Relaxed point defects in CaSi2O5 (P-1)

Each is one defect in a periodic cell, named by the atoms that it adds and removes. Nearby atoms may have rearranged, and its site needn't be the most stable one. Unless it was free, the lattice is the bulk crystal's, which may come from another functional.

One interstitial Fe atom (Ca16FeO80Si32, charge +1, atomic moments summing to 2.9 μB), loosely relaxed in r2SCAN:
129
Lattice="-6.0627 -4.6685 7.0277 6.9773 -4.6666 7.0018 -4.7489 9.7587 7.0388" pbc="T T T"
O 0.358 -0.458 1.701
O -1.717 0.943 2.568
O -1.923 3.292 2.928
Si -0.669 -0.243 2.954
O -1.353 -1.707 3.221
Si -3.016 -2.323 3.504
Si 3.474 -2.32 3.505
O 0.107 0.139 4.301
Ca -1.294 2.021 4.743
O -2.518 -2.829 5.221
O 3.983 -2.832 5.202
O -2.027 4.294 5.198
Ca -0.161 -1.844 5.473
Si -3.872 0.164 5.45
O -2.334 0.275 6.151
O -4.434 -1.34 6.303
O 2.083 -1.331 6.307
O -3.811 5.865 6.358
Si -3.491 -2.657 6.522
Si 3.007 -2.665 6.502
O 1.688 0.996 6.528
Si -2.919 4.519 6.548
O -4.843 0.973 6.559
O -4.159 8.197 6.586
O -4.334 -3.977 6.915
O 2.153 -3.979 6.88
Si -6.04 -4.647 7.04
O -3.748 3.213 6.975
O -0.574 1.881 7.108
O -0.129 -3.118 7.438
Si -1.414 0.548 7.474
O -0.502 -0.794 7.666
O 3.891 -2.386 7.849
O -1.907 4.817 7.809
O -2.624 -2.338 7.882
Si -1.062 -2.3 8.54
Ca -4.743 -0.339 8.456
Ca 1.733 -0.305 8.502
Si 5.416 -2.278 8.557
Si -0.396 4.939 8.618
Ca -4.107 6.929 8.559
O 0.791 -5.162 8.696
O 1.481 2.087 8.689
O -2.333 0.71 8.819
O -5.122 2.043 8.768
Ca 2.861 -4.156 9.236
Ca -2.893 3.067 9.201
Ca -3.658 -4.117 9.276
O -1.266 -3.742 9.553
O -7.226 3.505 9.562
O -0.563 3.484 9.602
O 1.438 -2.282 9.705
O -4.308 4.914 9.718
O -5.046 -2.177 9.761
O -1.293 -1.39 9.937
Si -6.27 2.265 9.918
Si -0.226 -4.935 9.955
Si 0.496 2.295 9.971
O -0.776 5.847 9.974
O -7.213 5.859 9.975
O -0.934 -6.382 10.244
O -6.91 0.809 10.234
O -0.104 0.776 10.2
Si -1.719 0.162 10.486
Si 4.487 0.186 10.477
O -3.453 -0.396 10.801
O 2.853 -0.408 10.758
O -2.938 6.816 10.841
O -3.122 -5.412 11.091
O 3.423 -5.424 11.075
Si 2.206 -1.888 11.051
Si -4.256 -1.827 11.103
O -2.174 1.76 11.079
Si -3.582 5.328 11.082
Fe -4.134 1.467 11.227
O 0.557 -4.554 11.301
O -5.565 2.644 11.346
O 1.246 2.675 11.33
O 3.268 -3.06 11.446
O -3.226 -3.036 11.466
O -2.508 4.154 11.469
Ca -0.829 -2.682 11.788
Ca -6.753 4.613 11.839
Ca -0.127 4.595 11.801
O -1.331 -0.339 12.238
O 1.223 -1.656 12.34
O -4.626 5.514 12.328
O -5.28 -1.562 12.351
Ca 0.228 -6.472 12.537
Si -3.418 -4.503 12.474
Ca 0.935 0.722 12.534
Si -9.298 2.695 12.508
Si -2.675 2.758 12.499
Ca -6.139 0.687 12.739
O -1.869 -4.425 13.155
O -7.74 2.729 13.216
O -1.156 2.826 13.191
O -3.268 1.19 13.263
Si -2.345 -0.138 13.511
O -3.667 3.522 13.601
O -3.209 -1.44 13.904
Si -4.924 -2.098 14.035
Si 1.54 -2.132 14.032
Si -4.284 5.076 14.038
O -5.999 4.389 14.143
O -0.155 -2.812 14.168
O 0.555 4.433 14.168
O 0.361 -7.74 14.512
Si -1.025 -4.127 14.527
O 0.964 -0.558 14.505
O -5.482 -0.532 14.548
Si -0.292 3.118 14.549
Si -6.863 3.1 14.572
O -0.082 -5.441 14.741
O 0.618 1.774 14.736
O -5.916 1.784 14.805
O -1.532 0.242 14.887
Ca -3.592 2.217 15.527
Si 0.011 0.296 15.575
O -2.032 -3.953 15.804
O -1.28 3.275 15.838
O -7.844 3.278 15.861
Ca -2.575 -1.579 16.279
O -3.974 0.31 16.795
O -2.435 2.123 17.808
O -2.052 -2.897 18.124
Si -3.151 0.689 18.119
O -2.122 -0.522 18.501
O -4.147 0.931 19.391

One interstitial Fe atom (Ca16FeO80Si32, charge +3, atomic moments summing to 4.7 μB), loosely relaxed in r2SCAN:
129
Lattice="-6.0627 -4.6685 7.0277 6.9773 -4.6666 7.0018 -4.7489 9.7587 7.0388" pbc="T T T"
O 0.384 -0.436 1.695
O -1.72 0.941 2.546
Si -0.658 -0.231 2.937
O -1.941 3.285 2.919
O -1.324 -1.711 3.185
Si -2.985 -2.309 3.484
O 0.096 0.166 4.294
Ca -1.343 1.997 4.743
O -2.492 -2.833 5.204
O 3.98 -2.822 5.165
O -2.123 4.225 5.19
Si -3.89 0.159 5.438
Ca -0.184 -1.793 5.465
O -2.376 0.278 6.207
O -4.437 -1.357 6.267
O 2.083 -1.348 6.27
O -3.826 5.87 6.369
Si -3.467 -2.653 6.503
Si 3.016 -2.675 6.475
O -4.893 0.951 6.535
O 1.624 0.965 6.497
Si -2.987 4.497 6.545
O -4.128 8.217 6.572
O -4.285 -3.977 6.924
O 2.158 -3.992 6.868
Si -5.986 -4.613 7.043
Si 1.108 2.524 7.042
O -3.791 3.188 6.982
O -0.612 1.89 7.115
O -0.117 -3.104 7.406
Si -1.427 0.549 7.501
O -0.5 -0.778 7.712
O 3.891 -2.381 7.823
O -1.905 4.787 7.762
O -2.61 -2.31 7.871
Ca -4.78 -0.392 8.403
Si -1.047 -2.321 8.518
Si 5.416 -2.28 8.547
Ca 1.794 -0.361 8.455
Ca -4.103 6.966 8.531
O 0.803 -5.187 8.634
Si -0.41 4.933 8.623
O 1.41 1.997 8.718
O -5.101 1.982 8.77
O -2.308 0.729 8.901
Ca 2.867 -4.154 9.235
Ca -2.952 3.088 9.153
Ca -3.632 -4.111 9.252
O -1.242 -3.762 9.513
O -0.604 3.488 9.642
O 1.398 -2.292 9.697
O -7.128 3.475 9.657
O -4.281 4.914 9.729
O -5.083 -2.204 9.752
Si -0.198 -4.953 9.913
O -1.296 -1.445 9.943
Si -6.205 2.19 9.944
O -0.799 5.879 9.932
Si 0.463 2.301 10.003
O -7.192 5.855 9.961
O -0.908 -6.393 10.208
O -6.879 0.766 10.329
Si -1.721 0.046 10.443
O -0.26 0.867 10.37
Si -2.574 -6.944 10.495
Si 4.46 0.156 10.482
O -3.524 -0.391 10.732
O 2.808 -0.409 10.727
O -2.972 6.952 10.763
Si 2.169 -1.89 11.042
Si -3.567 5.476 11.038
O -3.07 -5.373 11.078
O 3.472 -5.413 11.068
Si -4.322 -1.878 11.102
O -2.511 2.047 11.227
O 0.593 -4.566 11.252
O 1.288 2.677 11.313
O 3.239 -3.057 11.444
O -5.371 2.45 11.365
O -3.236 -3.013 11.468
O -2.342 4.477 11.483
Fe -4.06 1.174 11.65
Ca 0.067 4.706 11.723
Ca -0.822 -2.744 11.786
Ca -6.718 4.611 11.815
O -1.494 -0.309 12.209
O 1.186 -1.647 12.335
O -4.596 5.546 12.301
O -5.285 -1.519 12.365
Ca 0.223 -6.44 12.539
Si -3.431 -4.509 12.468
Si -9.282 2.705 12.501
Si -2.463 3.196 12.453
Ca 0.93 0.735 12.556
Ca -6.367 0.639 12.818
O -1.896 -4.413 13.179
O -7.707 2.73 13.185
O -1.064 2.858 13.161
O -3.542 0.907 13.392
O -3.638 3.49 13.493
Si -2.406 -0.261 13.587
Si 1.509 -2.157 14.026
O -3.198 -1.595 13.992
Si -4.277 5.108 14.014
O -5.943 4.373 14.085
O 0.607 4.463 14.145
O -0.171 -2.799 14.171
O 0.392 -7.713 14.514
Si -1.036 -4.115 14.538
O 0.958 -0.579 14.524
Si -6.833 3.111 14.548
O -5.491 -0.571 14.589
Si -0.217 3.15 14.558
O -0.09 -5.425 14.746
O 0.624 1.764 14.721
O -5.917 1.772 14.78
O -1.535 0.188 14.896
Ca -3.597 2.191 15.518
Si 0.024 0.277 15.588
O -2.012 -3.942 15.836
O -7.81 3.326 15.825
O -1.249 3.291 15.806
Ca -2.602 -1.625 16.345
O -3.995 0.323 16.843
O -2.391 2.139 17.755
O -2.036 -2.92 18.148
Si -3.091 0.717 18.113
O -2.09 -0.52 18.481
O -4.053 0.993 19.403
